Relaxed structures: P63/mmc Ti(0001) on Pna21 BeSiN2(010)

10 cells of Ti(0001) on 3 of BeSiN2(010), with [1-100] along [100]; the film is strained by −2.1% and −4.3% in the plane and +2.0% along its normal. The learned potential PET-MAD placed the film on the substrate, for up to three pairs of terminations. DFT then relaxed up to 6 Å on each side of the interface, with the rest of the substrate held and the rest of the film rigid, and the same atoms of each slab alone.

The interface (Be36N72Si36Ti50), relaxed in r2SCAN+rVV10:
194
Lattice="0 4.9695 0 -14.0166 0 0 0 0 40.32" pbc="T T F"
N -13.432 2.895 6.677
N -8.76 2.895 6.677
N -4.087 2.895 6.677
N -11.046 4.52 6.743
N -6.373 4.52 6.743
N -1.701 4.52 6.743
Si -11.831 3.055 6.906
Si -7.159 3.055 6.906
Si -2.487 3.055 6.906
Be -9.44 4.339 6.899
Be -4.768 4.339 6.899
Be -0.096 4.339 6.899
Be -14.013 2.042 8.017
Be -9.341 2.042 8.017
Be -4.668 2.042 8.017
N -13.422 0.374 8.117
Si -11.676 0.424 8.089
N -8.75 0.374 8.117
Si -7.004 0.424 8.089
N -4.078 0.374 8.117
Si -2.332 0.424 8.089
N -11.097 2.042 8.066
N -6.425 2.042 8.066
N -1.753 2.042 8.066
N -11.092 4.585 9.534
N -6.42 4.585 9.534
N -1.748 4.585 9.534
N -13.448 2.905 9.569
Be -11.687 2.905 9.591
N -8.776 2.905 9.569
Be -7.014 2.905 9.591
N -4.103 2.905 9.569
Be -2.342 2.905 9.591
Si -14.013 4.543 9.56
Si -9.341 4.543 9.56
Si -4.669 4.543 9.56
N -13.452 0.425 10.962
Be -11.679 0.41 10.975
N -8.78 0.425 10.962
Be -7.007 0.41 10.975
N -4.108 0.425 10.962
Be -2.335 0.41 10.975
Si -14.014 2.063 10.976
N -11.09 2.091 10.993
Si -9.342 2.063 10.976
N -6.418 2.091 10.993
Si -4.669 2.063 10.976
N -1.746 2.091 10.993
N -13.426 2.878 12.394
Si -11.678 2.907 12.411
N -8.754 2.878 12.394
Si -7.006 2.907 12.411
N -4.082 2.878 12.394
Si -2.333 2.907 12.411
N -11.116 4.547 12.429
N -6.444 4.547 12.429
N -1.772 4.547 12.429
Be -14.015 4.559 12.412
Be -9.343 4.559 12.412
Be -4.671 4.559 12.412
Si -11.678 0.422 13.845
Si -7.006 0.422 13.845
Si -2.333 0.422 13.845
Be -14.015 2.075 13.844
N -11.116 2.062 13.828
Be -9.343 2.075 13.844
N -6.444 2.062 13.828
Be -4.671 2.075 13.844
N -1.772 2.062 13.828
N -13.426 0.394 13.862
N -8.754 0.394 13.862
N -4.082 0.394 13.862
N -13.452 2.907 15.298
Be -11.679 2.895 15.282
N -8.78 2.907 15.298
Be -7.007 2.895 15.282
N -4.108 2.907 15.298
Be -2.335 2.895 15.282
Si -14.014 4.548 15.281
Si -9.342 4.548 15.281
Si -4.669 4.548 15.281
N -11.09 4.576 15.263
N -6.418 4.576 15.263
N -1.746 4.576 15.263
N -13.452 0.422 16.697
Be -11.679 0.41 16.713
N -8.78 0.422 16.697
Be -7.007 0.41 16.713
N -4.108 0.422 16.697
Be -2.335 0.41 16.713
Si -14.014 2.063 16.715
N -11.09 2.091 16.732
Si -9.342 2.063 16.715
N -6.418 2.091 16.732
Si -4.669 2.063 16.715
N -1.746 2.091 16.732
N -13.427 2.877 18.139
N -8.755 2.885 18.123
Si -7.006 2.913 18.149
N -4.079 2.881 18.126
Be -9.346 4.56 18.142
N -6.441 4.553 18.15
Be -4.666 4.558 18.14
Si -11.679 2.901 18.16
Si -2.33 2.906 18.152
N -11.121 4.545 18.167
N -1.763 4.546 18.16
Be -14.013 4.557 18.163
N -13.429 0.4 19.639
Si -11.684 0.416 19.583
N -8.758 0.408 19.575
Si -7.01 0.436 19.551
N -4.075 0.396 19.579
Si -2.326 0.42 19.571
Be -14.014 2.081 19.599
N -11.117 2.056 19.587
Be -9.344 2.075 19.558
N -6.441 2.072 19.569
Be -4.671 2.07 19.565
N -1.767 2.062 19.57
N -13.433 2.927 21.045
N -8.763 2.934 20.959
N -4.115 2.909 20.993
Be -2.345 2.872 21.045
N -11.075 4.544 20.993
Si -4.673 4.546 20.991
Si -9.325 4.567 21.009
N -6.413 4.586 20.963
N -1.745 4.564 20.997
Be -11.676 2.874 21.09
Be -7.004 2.921 21.06
Si -14.011 4.565 21.082
Be -11.661 0.416 22.319
Be -7.013 0.504 22.278
Be -2.416 0.49 22.288
N -4.129 0.432 22.382
N -8.678 0.457 22.37
Si -4.697 2.099 22.442
Si -9.267 2.152 22.419
N -13.421 0.453 22.501
N -1.775 2.037 22.498
Si -0.017 2.163 22.505
N -11.023 1.961 22.615
N -6.458 2.152 22.597
Ti -2.46 3.321 24.076
Ti -8.053 3.705 24.173
Ti -10.854 3.343 24.295
Ti -5.355 3.679 24.347
Ti -9.752 0.807 24.391
Ti -12.503 1.275 24.389
Ti -3.782 0.863 24.515
Ti -1.177 0.862 24.462
Ti -6.713 1.214 24.604
Ti -13.564 3.741 24.557
Ti -1.166 2.622 26.544
Ti -9.443 2.683 26.598
Ti -3.926 2.714 26.589
Ti -2.468 0.056 26.73
Ti -11.03 0.164 26.678
Ti -8.22 0.177 26.665
Ti -6.727 2.82 26.715
Ti -5.3 0.221 26.782
Ti -12.266 2.686 26.777
Ti -13.725 0.279 26.855
Ti -12.321 1.095 29.112
Ti -9.518 1.095 29.112
Ti -6.715 1.095 29.112
Ti -3.911 1.095 29.112
Ti -1.108 1.095 29.112
Ti -13.723 3.58 29.112
Ti -10.92 3.58 29.112
Ti -8.116 3.58 29.112
Ti -5.313 3.58 29.112
Ti -2.51 3.58 29.112
Ti -13.725 0.208 31.508
Ti -10.921 0.208 31.508
Ti -8.118 0.208 31.508
Ti -5.315 0.208 31.508
Ti -2.512 0.208 31.508
Ti -12.323 2.692 31.508
Ti -9.52 2.692 31.508
Ti -6.716 2.692 31.508
Ti -3.913 2.692 31.508
Ti -1.11 2.692 31.508
Ti -12.33 1.079 33.725
Ti -9.526 1.079 33.725
Ti -6.723 1.079 33.725
Ti -3.92 1.079 33.725
Ti -1.116 1.079 33.725
Ti -13.731 3.563 33.725
Ti -10.928 3.563 33.725
Ti -8.125 3.563 33.725
Ti -5.321 3.563 33.725
Ti -2.518 3.563 33.725

The strained slab of P63/mmc Ti(0001) alone (Ti50), relaxed in r2SCAN+rVV10:
50
Lattice="0 4.9695 0 -14.0166 0 0 0 0 22.4" pbc="T T F"
Ti -12.358 1.15 6.57
Ti -9.556 1.149 6.569
Ti -6.753 1.149 6.574
Ti -3.951 1.148 6.57
Ti -1.147 1.149 6.574
Ti -13.762 3.631 6.572
Ti -10.959 3.632 6.576
Ti -8.155 3.632 6.571
Ti -5.352 3.633 6.574
Ti -2.548 3.631 6.571
Ti -13.76 0.268 8.78
Ti -10.958 0.27 8.783
Ti -8.156 0.267 8.781
Ti -5.351 0.269 8.784
Ti -2.549 0.268 8.781
Ti -12.361 2.753 8.784
Ti -9.556 2.752 8.782
Ti -6.754 2.754 8.784
Ti -3.95 2.752 8.781
Ti -1.147 2.755 8.784
Ti -12.358 1.165 11.201
Ti -9.555 1.165 11.201
Ti -6.751 1.165 11.201
Ti -3.948 1.165 11.201
Ti -1.145 1.165 11.201
Ti -13.76 3.65 11.201
Ti -10.956 3.65 11.201
Ti -8.153 3.65 11.201
Ti -5.35 3.65 11.201
Ti -2.546 3.65 11.201
Ti -13.761 0.278 13.596
Ti -10.958 0.278 13.596
Ti -8.155 0.278 13.596
Ti -5.351 0.278 13.596
Ti -2.548 0.278 13.596
Ti -12.36 2.763 13.596
Ti -9.556 2.763 13.596
Ti -6.753 2.763 13.596
Ti -3.95 2.763 13.596
Ti -1.146 2.763 13.596
Ti -12.366 1.149 15.814
Ti -9.563 1.149 15.814
Ti -6.76 1.149 15.814
Ti -3.956 1.149 15.814
Ti -1.153 1.149 15.814
Ti -13.768 3.634 15.814
Ti -10.965 3.634 15.814
Ti -8.161 3.634 15.814
Ti -5.358 3.634 15.814
Ti -2.555 3.634 15.814

The interface (Be36N72Si36Ti50), relaxed in r2SCAN+rVV10:
194
Lattice="0 4.9695 0 -14.0166 0 0 0 0 40.32" pbc="T T F"
N -13.398 0.455 6.743
N -8.725 0.455 6.743
N -4.053 0.455 6.743
N -11.029 2.101 6.679
N -6.357 2.101 6.679
N -1.684 2.101 6.679
Si -11.762 0.672 6.932
Si -7.089 0.672 6.932
Si -2.417 0.672 6.932
Be -9.466 1.942 6.887
Be -4.794 1.942 6.887
Be -0.122 1.942 6.887
Be -11.666 2.931 8.033
Be -6.993 2.931 8.033
Be -2.321 2.931 8.033
N -13.445 2.904 8.124
N -8.773 2.904 8.124
N -4.101 2.904 8.124
Si -14.007 4.538 8.086
Si -9.334 4.538 8.086
Si -4.662 4.538 8.086
N -11.081 4.565 8.075
N -6.409 4.565 8.075
N -1.736 4.565 8.075
N -13.457 0.411 9.534
N -8.784 0.411 9.534
N -4.112 0.411 9.534
Be -11.682 0.413 9.592
Be -7.01 0.413 9.592
Be -2.338 0.413 9.592
Si -14.013 2.058 9.558
N -11.086 2.089 9.571
Si -9.341 2.058 9.558
N -6.414 2.089 9.571
Si -4.669 2.058 9.558
N -1.741 2.089 9.571
N -13.423 2.878 10.965
Si -11.678 2.907 10.979
N -8.751 2.878 10.965
Si -7.006 2.907 10.979
N -4.079 2.878 10.965
Si -2.333 2.907 10.979
N -11.116 4.547 10.997
N -6.444 4.547 10.997
N -1.772 4.547 10.997
Be -14.015 4.559 10.98
Be -9.343 4.559 10.98
Be -4.671 4.559 10.98
N -13.426 0.394 12.431
Si -11.678 0.422 12.413
N -8.754 0.394 12.431
Si -7.006 0.422 12.413
N -4.082 0.394 12.431
Si -2.333 0.422 12.413
Be -14.015 2.075 12.412
N -11.116 2.062 12.396
Be -9.343 2.075 12.412
N -6.444 2.062 12.396
Be -4.671 2.075 12.412
N -1.772 2.062 12.396
Be -11.679 2.895 13.85
Be -7.007 2.895 13.85
Be -2.335 2.895 13.85
Si -14.014 4.548 13.849
Si -9.342 4.548 13.849
Si -4.669 4.548 13.849
N -11.09 4.576 13.832
N -6.418 4.576 13.832
N -1.746 4.576 13.832
N -13.452 2.907 13.867
N -8.78 2.907 13.867
N -4.108 2.907 13.867
N -13.452 0.422 15.265
Be -11.679 0.41 15.282
N -8.78 0.422 15.265
Be -7.007 0.41 15.282
N -4.108 0.422 15.265
Be -2.335 0.41 15.282
Si -14.014 2.063 15.283
N -11.09 2.091 15.3
Si -9.342 2.063 15.283
N -6.418 2.091 15.3
Si -4.669 2.063 15.283
N -1.746 2.091 15.3
N -13.426 2.878 16.701
Si -11.678 2.907 16.718
N -8.754 2.878 16.701
Si -7.006 2.907 16.718
N -4.082 2.878 16.701
Si -2.333 2.907 16.718
N -11.116 4.547 16.736
N -6.444 4.547 16.736
N -1.772 4.547 16.736
Be -14.015 4.559 16.719
Be -9.343 4.559 16.719
Be -4.671 4.559 16.719
N -8.754 0.398 18.144
N -11.122 2.055 18.132
Be -9.348 2.07 18.127
N -6.438 2.066 18.13
Be -4.668 2.075 18.143
N -1.764 2.064 18.133
N -13.429 0.389 18.185
Si -11.681 0.414 18.161
Si -7.002 0.427 18.151
N -4.077 0.398 18.166
Si -2.327 0.423 18.158
Be -14.015 2.071 18.165
Si -9.344 4.537 19.542
Be -11.688 2.878 19.587
N -8.782 2.904 19.552
Be -7.008 2.91 19.567
N -4.099 2.91 19.59
Be -2.327 2.897 19.571
Si -14.014 4.545 19.605
Si -4.671 4.549 19.577
N -11.092 4.551 19.58
N -6.418 4.586 19.576
N -1.744 4.576 19.585
N -13.449 2.904 19.651
N -8.768 0.438 20.94
N -13.436 0.42 21.036
N -4.115 0.432 21.001
N -11.088 2.021 20.989
Si -9.342 2.062 20.964
N -6.424 2.117 20.999
Si -4.691 2.07 20.997
N -1.737 2.079 21.005
Be -11.661 0.345 21.097
Be -7.006 0.447 21.066
Be -2.342 0.41 21.069
Si -14.004 2.068 21.088
Be -9.376 4.575 22.242
N -8.72 2.935 22.31
Be -4.779 4.523 22.349
N -4.134 2.917 22.394
Si -2.358 2.913 22.395
Si -6.995 2.967 22.431
Be -0.049 4.569 22.38
Si -11.578 2.73 22.495
N -13.404 2.892 22.541
N -1.786 4.554 22.532
N -11.033 4.419 22.614
N -6.475 4.664 22.567
Ti -2.286 0.985 24.207
Ti -8.003 1.089 24.22
Ti -5.28 1.417 24.222
Ti -9.628 3.424 24.214
Ti -10.741 0.967 24.356
Ti -0.99 3.554 24.4
Ti -13.441 1.452 24.46
Ti -3.745 3.582 24.527
Ti -12.445 3.996 24.455
Ti -6.372 3.885 24.636
Ti -3.829 0.419 26.548
Ti -8.104 2.817 26.516
Ti -9.312 0.317 26.632
Ti -1.004 0.314 26.555
Ti -10.864 2.887 26.614
Ti -6.578 0.552 26.714
Ti -2.327 2.738 26.697
Ti -12.185 0.422 26.813
Ti -5.129 2.877 26.833
Ti -13.605 2.914 26.853
Ti -13.583 1.278 29.093
Ti -10.78 1.278 29.093
Ti -7.976 1.278 29.093
Ti -5.173 1.278 29.093
Ti -2.369 1.278 29.093
Ti -12.181 3.763 29.093
Ti -9.378 3.763 29.093
Ti -6.575 3.763 29.093
Ti -3.771 3.763 29.093
Ti -0.968 3.763 29.093
Ti -12.183 0.391 31.488
Ti -9.38 0.391 31.488
Ti -6.576 0.391 31.488
Ti -3.773 0.391 31.488
Ti -0.97 0.391 31.488
Ti -13.585 2.875 31.488
Ti -10.781 2.875 31.488
Ti -7.978 2.875 31.488
Ti -5.175 2.875 31.488
Ti -2.371 2.875 31.488
Ti -13.591 1.261 33.706
Ti -10.788 1.261 33.706
Ti -7.984 1.261 33.706
Ti -5.181 1.261 33.706
Ti -2.378 1.261 33.706
Ti -12.19 3.746 33.706
Ti -9.386 3.746 33.706
Ti -6.583 3.746 33.706
Ti -3.78 3.746 33.706
Ti -0.976 3.746 33.706
